Relaxed crystal structures

Li4V3OF11 (P1), relaxed in r2SCAN+U:
{"group": "P1", "cell": {"a": 5.417, "b": 5.414, "c": 10.895, "alpha": 55.28, "beta": 54.64, "gamma": 55.44}, "sites": [["Li", "1a", 0, 0, 0], ["Li", "1a", 0.2949, 0.308, 0.1217], ["Li", "1a", 0.2378, 0.2841, 0.6637], ["Li", "1a", 0.7945, 0.7861, 0.9001], ["V", "1a", 0.4806, 0.4765, 0.2466], ["V", "1a", -0.0244, -0.0365, 0.4968], ["V", "1a", 0.5024, 0.5003, 0.7344], ["O", "1a", 0.8436, 0.6232, 0.618], ["F", "1a", 0.8662, 0.5789, 0.1153], ["F", "1a", 0.1005, 0.3586, 0.3609], ["F", "1a", 0.103, 0.3921, 0.8497], ["F", "1a", 0.6921, 0.119, 0.1871], ["F", "1a", 0.7284, 0.0933, 0.6882], ["F", "1a", 0.3847, 0.7037, 0.0501], ["F", "1a", 0.3658, 0.7052, 0.5539], ["F", "1a", 0.2284, 0.8821, 0.2899], ["F", "1a", 0.2008, 0.8799, 0.8018], ["F", "1a", 0.564, 0.2424, 0.4493], ["F", "1a", 0.5762, 0.2156, 0.9345]]}

GaVF6 (R-3), relaxed in r2SCAN+U:
{"group": "R-3", "cell": {"a": 5.007, "c": 13.29}, "sites": [["Ga", "3a", 0, 0, 0], ["V", "3b", 0, 0, 0.5], ["F", "18f", 0.005, 0.3834, 0.7486]]}
